Relaxed structures: P21/c La2SiO5(010) on Fdd2 Au2O3(100)

2 cells of La2SiO5(010) on 5 of Au2O3(100), with [001] along [011]; the film is strained by +4.8% and −4.3% in the plane and −0.3% along its normal. The learned potential PET-MAD placed the film on the substrate, for up to three pairs of terminations. DFT then relaxed up to 6 Å on each side of the interface, with the rest of the substrate held and the rest of the film rigid, and the same atoms of each slab alone.

The interface (90 Au, 40 La, 235 O and 20 Si atoms), relaxed in r2SCAN+rVV10:
385
Lattice="-1.9234 6.4309 0 -17.3106 -6.4309 0 0 0 56" pbc="T T F"
Au -16.912 -4.222 7.142
Au -13.065 -4.222 7.142
Au -11.141 2.209 7.142
Au -7.294 2.209 7.142
Au -3.448 2.209 7.142
O -16.686 -2.242 7.352
O -12.84 -2.242 7.352
O -8.993 -2.242 7.352
O -7.069 4.188 7.352
O -3.223 4.188 7.352
O -17.116 -6.189 7.493
O -15.192 0.242 7.493
O -11.345 0.242 7.493
O -7.499 0.242 7.493
O -3.652 0.242 7.493
O -14.991 -4.227 7.689
O -13.067 2.204 7.689
O -9.22 2.204 7.689
O -5.374 2.204 7.689
O -1.527 2.204 7.689
Au -15.35 -2.515 8.816
Au -11.503 -2.515 8.816
Au -7.656 -2.515 8.816
Au -5.733 3.916 8.816
Au -1.886 3.916 8.816
Au -16.472 0.557 8.951
Au -12.626 0.557 8.951
Au -8.779 0.557 8.951
Au -4.932 0.557 8.951
Au -1.085 0.557 8.951
O -15.867 -1.015 10.01
O -12.02 -1.015 10.01
O -8.173 -1.015 10.01
O -4.326 -1.015 10.01
O -2.403 5.416 10.01
O -17.97 -3.18 10.24
O -14.123 -3.18 10.24
O -10.276 -3.18 10.24
O -8.353 3.251 10.24
O -4.506 3.251 10.24
O -15.914 -5.371 10.424
O -13.99 1.06 10.424
O -10.143 1.06 10.424
O -6.297 1.06 10.424
O -2.45 1.06 10.424
Au -18.314 -0.569 11.472
Au -14.467 -0.569 11.472
Au -10.62 -0.569 11.472
Au -6.773 -0.569 11.472
Au -2.926 -0.569 11.472
Au -15.399 -3.795 11.605
Au -11.552 -3.795 11.605
Au -9.629 2.636 11.605
Au -5.782 2.636 11.605
Au -1.935 2.636 11.605
O -14.905 -2.157 12.661
O -11.059 -2.157 12.661
O -7.212 -2.157 12.661
O -5.288 4.274 12.661
O -1.442 4.274 12.661
O -17.05 0 12.853
O -13.203 0 12.853
O -9.357 0 12.853
O -5.51 0 12.853
O -1.663 0 12.853
O -16.829 -4.274 13.045
O -12.982 -4.274 13.045
O -11.058 2.157 13.045
O -7.212 2.157 13.045
O -3.365 2.157 13.045
Au -17.332 -2.628 14.087
Au -13.485 -2.628 14.087
Au -9.639 -2.628 14.087
Au -7.715 3.803 14.087
Au -3.868 3.803 14.087
Au -16.37 -5.843 14.254
Au -14.447 0.588 14.254
Au -10.6 0.588 14.254
Au -6.753 0.588 14.254
Au -2.907 0.588 14.254
O -17.79 -1.058 15.297
O -13.944 -1.058 15.297
O -10.097 -1.058 15.297
O -6.25 -1.058 15.297
O -4.327 5.372 15.297
O -16.088 -3.215 15.489
O -12.242 -3.215 15.489
O -10.318 3.215 15.489
O -6.471 3.215 15.489
O -2.625 3.215 15.489
O -15.867 1.058 15.68
O -12.02 1.058 15.68
O -8.173 1.058 15.68
O -4.327 1.058 15.68
O -0.48 1.058 15.68
Au -16.37 -0.588 16.723
Au -12.524 -0.588 16.723
Au -8.677 -0.588 16.723
Au -4.83 -0.588 16.723
Au -2.907 5.843 16.723
Au -17.332 -3.803 16.89
Au -13.485 -3.803 16.89
Au -11.562 2.628 16.89
Au -7.715 2.628 16.89
Au -3.868 2.628 16.89
O -16.829 -2.157 17.932
O -12.982 -2.157 17.932
O -9.135 -2.157 17.932
O -7.212 4.274 17.932
O -3.365 4.274 17.932
O -18.974 0 18.124
O -15.127 0 18.124
O -11.28 0 18.124
O -7.433 0 18.124
O -3.586 0 18.124
O -14.905 -4.274 18.316
O -12.982 2.157 18.316
O -9.135 2.157 18.316
O -5.288 2.157 18.316
O -1.441 2.157 18.316
Au -15.409 -2.628 19.358
Au -11.562 -2.628 19.358
Au -7.715 -2.628 19.358
Au -5.792 3.803 19.358
Au -1.945 3.803 19.358
Au -16.37 0.588 19.525
Au -12.524 0.588 19.525
Au -8.677 0.588 19.525
Au -4.83 0.588 19.525
Au -0.983 0.588 19.525
O -15.867 -1.058 20.568
O -12.02 -1.058 20.568
O -8.173 -1.058 20.568
O -4.327 -1.058 20.568
O -2.403 5.372 20.568
O -18.012 -3.215 20.76
O -14.165 -3.215 20.76
O -10.318 -3.215 20.76
O -8.395 3.215 20.76
O -4.548 3.215 20.76
O -15.867 -5.372 20.951
O -13.944 1.058 20.951
O -10.097 1.058 20.951
O -6.25 1.058 20.951
O -2.403 1.058 20.951
Au -18.294 -0.588 21.994
Au -14.447 -0.588 21.994
Au -10.6 -0.588 21.994
Au -6.753 -0.588 21.994
Au -2.907 -0.588 21.994
Au -15.409 -3.803 22.161
Au -11.562 -3.803 22.161
Au -9.639 2.628 22.161
Au -5.792 2.628 22.161
Au -1.945 2.628 22.161
O -14.905 -2.157 23.203
O -11.059 -2.157 23.203
O -7.212 -2.157 23.203
O -5.288 4.274 23.203
O -1.442 4.274 23.203
O -17.05 0 23.395
O -13.203 0 23.395
O -9.357 0 23.395
O -5.51 0 23.395
O -1.663 0 23.395
O -16.829 -4.274 23.587
O -12.982 -4.274 23.587
O -11.058 2.157 23.587
O -7.212 2.157 23.587
O -3.365 2.157 23.587
Au -17.278 -2.619 24.628
Au -13.461 -2.634 24.608
Au -9.616 -2.62 24.613
Au -7.716 3.797 24.634
Au -3.881 3.804 24.635
Au -16.32 -5.859 24.797
Au -14.412 0.551 24.799
Au -10.574 0.604 24.785
Au -6.758 0.598 24.799
Au -2.926 0.611 24.805
O -13.876 -1.075 25.839
O -10.008 -1.012 25.791
O -6.262 -1.042 25.806
O -4.384 5.401 25.843
O -15.97 -3.256 25.94
O -12.105 -3.2 25.872
O -17.654 -1.022 25.874
O -10.343 3.166 26.008
O -2.673 3.187 26.042
O -6.507 3.194 26.051
O -12.004 1.042 26.213
O -0.431 1.005 26.177
O -4.362 1.144 26.295
O -15.666 0.931 26.363
O -8.111 1.05 26.353
Au -12.421 -0.577 27.242
Au -2.977 5.869 27.237
Au -17.177 -3.94 27.346
Au -5.026 -0.451 27.294
Au -13.038 -3.986 27.404
Au -16.245 -0.704 27.395
Au -8.779 -0.536 27.366
Au -11.592 2.609 27.428
Au -7.736 2.65 27.489
Au -3.938 2.721 27.501
O -16.82 -2.301 28.423
O -12.697 -2.233 28.407
O -9.349 -2.148 28.354
O -7.319 4.353 28.395
O -11.137 0.002 28.544
O -3.429 4.348 28.509
O -18.956 -0.292 28.691
O -1.161 2.147 28.858
Au -1.445 4.144 28.901
O -15.004 -0.634 29.004
O -4.168 0.102 29.001
O -9.061 2.285 29.048
O -5.14 2.612 29.136
O -13.873 -4.486 29.154
O -12.657 2.325 29.169
Au -14.485 -2.583 29.345
O -8.063 -0.261 29.275
Au -7.737 -2.267 29.492
Au -5.673 4.645 29.531
Au -11.398 -2.346 30.028
O -15.936 -3.284 30.486
La -10.232 0.674 30.506
La -14.07 0.912 30.755
O -12.341 -0.843 30.947
La -0.52 0.363 30.916
O -6.472 -2.242 30.979
O -2.616 -0.882 30.962
La -4.299 1.405 31.056
O -10.043 -2.075 31.491
O -6.105 2.849 31.549
O -1.965 1.984 31.68
Si -15.195 -3.891 31.818
O -13.573 -3.855 31.787
Si -7.699 2.934 31.809
O -11.877 1.736 31.866
O -1.718 4.667 31.873
O -8.35 1.472 32.004
O -15.782 -5.37 32.099
Si -9.906 -3.288 32.672
Si -2.049 3.278 32.699
O -14.684 -0.043 32.901
O -5.076 0.161 32.923
O -15.577 -2.843 33.007
La -13.146 -1.819 33.116
La -5.469 4.684 33.096
La -7.439 -0.837 33.241
O -3.619 3.111 33.192
O -7.744 3.777 33.226
La -17.119 -0.985 33.359
O -8.544 -2.957 33.474
O -11.205 -3.216 33.642
O -1.008 3.279 33.943
O -17.316 -6.338 34.141
O -9.55 0.071 34.168
O -12.246 -0.209 34.852
O -2.646 -0.21 34.859
La -14.178 1.442 34.883
La -4.537 1.476 34.943
La -8.413 2.346 34.941
La -16.107 -4.105 34.98
O -13.735 -3.155 35.067
O -5.946 3.291 35.062
Si -10.686 0.027 35.304
Si -1.087 0.04 35.315
O -16.554 0.563 35.343
O -6.91 0.595 35.348
O -16.598 -1.908 35.691
O -7.022 -1.889 35.663
O -10.484 1.389 36.213
O -0.867 1.389 36.213
O -10.464 -1.114 36.456
Si -16.323 -0.537 36.547
Si -6.706 -0.537 36.547
O -2.77 5.317 36.456
La -12.834 -1.925 36.846
La -5.14 4.506 36.846
O -11.371 -3.798 36.871
O -3.677 2.633 36.871
O -14.766 -0.215 36.966
O -5.149 -0.215 36.966
La -8.997 -2.855 37.071
La -1.304 3.576 37.071
O -16.371 -3.848 37.808
O -17.33 -0.638 37.796
O -7.713 -0.638 37.796
O -8.677 2.582 37.808
La -9.958 0.361 38.529
La -0.341 0.361 38.529
O -13.804 -3.433 38.634
O -6.11 2.998 38.634
O -12.333 -0.583 38.731
O -2.716 -0.583 38.731
La -13.797 1.291 38.759
La -4.18 1.291 38.759
Si -15.362 -3.75 39.055
O -11.422 2.1 39.147
O -1.805 2.1 39.147
Si -7.668 2.681 39.055
O -9.531 -1.827 39.385
O -1.837 4.604 39.385
O -15.604 -5.096 39.955
O -7.91 1.335 39.955
O -15.631 -2.592 40.197
O -7.938 3.839 40.197
Si -9.774 -3.172 40.286
Si -2.081 3.259 40.286
La -13.26 -1.783 40.583
O -14.722 0.09 40.607
O -5.106 0.09 40.607
La -5.566 4.648 40.583
O -11.334 -3.49 40.701
O -3.64 2.941 40.701
La -17.102 -0.851 40.811
La -7.484 -0.851 40.811
O -8.771 -3.071 41.538
O -9.73 0.139 41.54
O -0.113 0.139 41.54
O -1.078 3.36 41.538
La -16.137 -4.067 42.268
La -8.443 2.364 42.268
O -12.295 -0.269 42.375
O -2.678 -0.269 42.375
O -13.759 -3.124 42.472
La -14.222 1.431 42.497
La -4.605 1.431 42.497
O -6.065 3.307 42.472
Si -10.735 0.044 42.791
Si -1.117 0.044 42.791
O -16.598 0.621 42.883
O -6.981 0.621 42.883
O -16.562 -1.884 43.125
O -6.945 -1.884 43.125
O -10.427 1.399 43.692
O -0.81 1.399 43.692
O -10.504 -1.102 43.936
O -2.811 5.329 43.936
Si -16.328 -0.539 44.011
Si -6.711 -0.539 44.011
O -11.42 -3.813 44.382
La -12.886 -1.964 44.409
O -3.726 2.618 44.382
La -5.192 4.467 44.409
La -9.08 -2.845 44.54
O -14.785 -0.264 44.465
O -5.168 -0.264 44.465
La -1.387 3.586 44.54
O -17.421 -0.594 45.178
O -7.804 -0.594 45.178
O -16.582 -3.392 45.924
O -8.889 3.039 45.924
La -10.049 0.427 45.991
La -0.432 0.427 45.991
O -13.882 -3.569 46.252
O -12.407 -0.67 46.333
O -2.79 -0.67 46.333
O -6.189 2.862 46.252
La -13.874 1.284 46.423
La -4.257 1.284 46.423
O -9.696 -1.781 46.68
O -11.524 2.103 46.696
O -1.907 2.103 46.696
O -2.002 4.65 46.68
Si -15.383 -3.903 46.915
Si -7.69 2.528 46.915
O -15.746 -5.421 47.336
O -8.053 1.01 47.336
Si -9.86 -3.056 47.732
La -16.911 -1.249 47.659
La -7.294 -1.249 47.659
Si -2.167 3.375 47.732
O -14.773 -0.208 47.94
O -5.156 -0.208 47.94
O -11.41 -3.311 48.148
O -3.716 3.119 48.148
O -15.305 -2.94 48.234
La -13.256 -1.842 48.189
O -7.612 3.491 48.234
La -5.563 4.589 48.189
O -18.373 -2.73 48.824
O -8.756 -2.73 48.824

The strained slab of P21/c La2SiO5(010) alone (40 La, 100 O and 20 Si atoms), relaxed in r2SCAN+rVV10:
160
Lattice="-1.9234 6.4309 0 -17.3106 -6.4309 0 0 0 32" pbc="T T F"
O -16.34 -4.186 6.839
O -8.646 2.245 6.839
O -11.711 2.439 7.443
O -2.094 2.439 7.443
O -13.675 -3.628 7.504
La -13.743 1.345 7.495
La -4.126 1.345 7.495
O -5.981 2.803 7.504
O -12.212 -0.295 7.752
O -2.595 -0.295 7.752
Si -15.227 -3.875 7.927
Si -7.533 2.556 7.927
La -10.094 0.753 8.007
La -0.477 0.753 8.007
O -9.324 -1.516 8.325
O -1.631 4.915 8.325
Si -9.696 -3.03 8.765
Si -2.002 3.401 8.765
O -15.384 -5.156 8.973
O -15.48 -2.607 8.971
O -7.691 1.275 8.972
O -7.786 3.824 8.971
La -13.135 -1.783 9.248
La -5.442 4.648 9.248
O -14.601 0.151 9.322
O -4.984 0.151 9.322
O -11.189 -3.346 9.445
O -3.495 3.085 9.445
La -16.964 -0.931 9.676
La -7.347 -0.931 9.676
O -18.116 -3.548 9.753
O -10.422 2.883 9.753
O -17.283 -6.335 10.473
O -9.59 0.096 10.473
La -15.998 -4.092 11.122
La -8.304 2.339 11.122
O -12.224 -0.226 11.192
O -2.607 -0.225 11.192
O -13.654 -3.117 11.29
La -14.118 1.461 11.254
La -4.501 1.461 11.254
O -5.96 3.314 11.29
Si -10.676 0.039 11.652
Si -1.059 0.039 11.652
O -16.497 0.597 11.723
O -6.88 0.597 11.723
O -16.586 -1.903 11.972
O -6.969 -1.903 11.972
O -10.43 1.381 12.54
O -0.813 1.381 12.54
O -10.41 -1.122 12.783
O -2.717 5.309 12.783
Si -16.27 -0.545 12.874
Si -6.652 -0.546 12.874
O -11.317 -3.806 13.198
La -12.78 -1.933 13.173
O -3.623 2.624 13.198
La -5.086 4.498 13.173
O -14.712 -0.224 13.294
O -5.095 -0.223 13.294
La -8.944 -2.863 13.399
La -1.25 3.568 13.399
O -16.317 -3.857 14.136
O -17.276 -0.646 14.123
O -7.659 -0.646 14.123
O -8.623 2.574 14.136
La -9.904 0.353 14.856
La -0.287 0.353 14.856
O -13.75 -3.441 14.961
O -6.056 2.99 14.961
O -12.279 -0.591 15.058
O -2.662 -0.591 15.058
La -13.743 1.283 15.086
La -4.126 1.283 15.086
Si -15.308 -3.758 15.382
Si -7.614 2.673 15.382
O -11.368 2.092 15.474
O -1.751 2.092 15.474
O -9.477 -1.835 15.712
O -1.783 4.596 15.712
O -15.55 -5.104 16.282
O -7.856 1.327 16.282
O -15.578 -2.6 16.524
O -7.884 3.831 16.524
Si -9.721 -3.18 16.614
Si -2.027 3.251 16.614
La -13.206 -1.791 16.91
O -14.669 0.082 16.934
O -5.052 0.082 16.934
La -5.513 4.639 16.91
O -11.28 -3.498 17.028
O -3.586 2.932 17.028
La -17.048 -0.86 17.138
La -7.431 -0.86 17.138
O -8.718 -3.079 17.866
O -9.676 0.13 17.867
O -0.059 0.13 17.867
O -1.024 3.352 17.866
La -16.083 -4.076 18.596
La -8.389 2.355 18.596
O -12.241 -0.277 18.702
O -2.624 -0.277 18.702
O -13.705 -3.132 18.799
La -14.168 1.423 18.825
La -4.551 1.423 18.825
O -6.011 3.299 18.799
Si -10.681 0.035 19.119
Si -1.064 0.035 19.119
O -16.544 0.612 19.21
O -6.927 0.612 19.21
O -16.508 -1.892 19.452
O -6.891 -1.892 19.452
O -10.373 1.391 20.02
O -0.756 1.391 20.02
O -10.45 -1.11 20.264
Si -16.275 -0.547 20.339
Si -6.658 -0.548 20.339
O -2.757 5.321 20.264
O -11.366 -3.821 20.709
La -12.832 -1.972 20.736
O -3.672 2.61 20.709
La -5.138 4.459 20.736
O -14.731 -0.272 20.792
O -5.114 -0.272 20.792
La -9.027 -2.853 20.867
La -1.333 3.578 20.867
O -17.368 -0.602 21.506
O -7.75 -0.602 21.506
O -16.529 -3.4 22.251
La -9.995 0.418 22.318
La -0.378 0.418 22.318
O -8.835 3.031 22.251
O -13.828 -3.578 22.58
O -6.135 2.853 22.58
O -12.353 -0.678 22.661
O -2.736 -0.678 22.661
La -13.82 1.276 22.75
La -4.204 1.276 22.75
O -9.642 -1.79 23.007
O -11.47 2.095 23.023
O -1.853 2.095 23.023
O -1.949 4.641 23.007
Si -15.33 -3.912 23.242
Si -7.636 2.519 23.242
O -15.692 -5.429 23.663
O -7.999 1.002 23.663
La -16.857 -1.257 23.987
La -7.24 -1.257 23.987
Si -9.806 -3.065 24.06
Si -2.113 3.366 24.06
O -14.72 -0.216 24.267
O -5.103 -0.216 24.267
O -11.356 -3.32 24.475
La -13.203 -1.85 24.517
O -3.662 3.111 24.475
La -5.509 4.581 24.517
O -15.251 -2.948 24.561
O -7.558 3.483 24.561
O -18.319 -2.739 25.151
O -8.702 -2.739 25.151
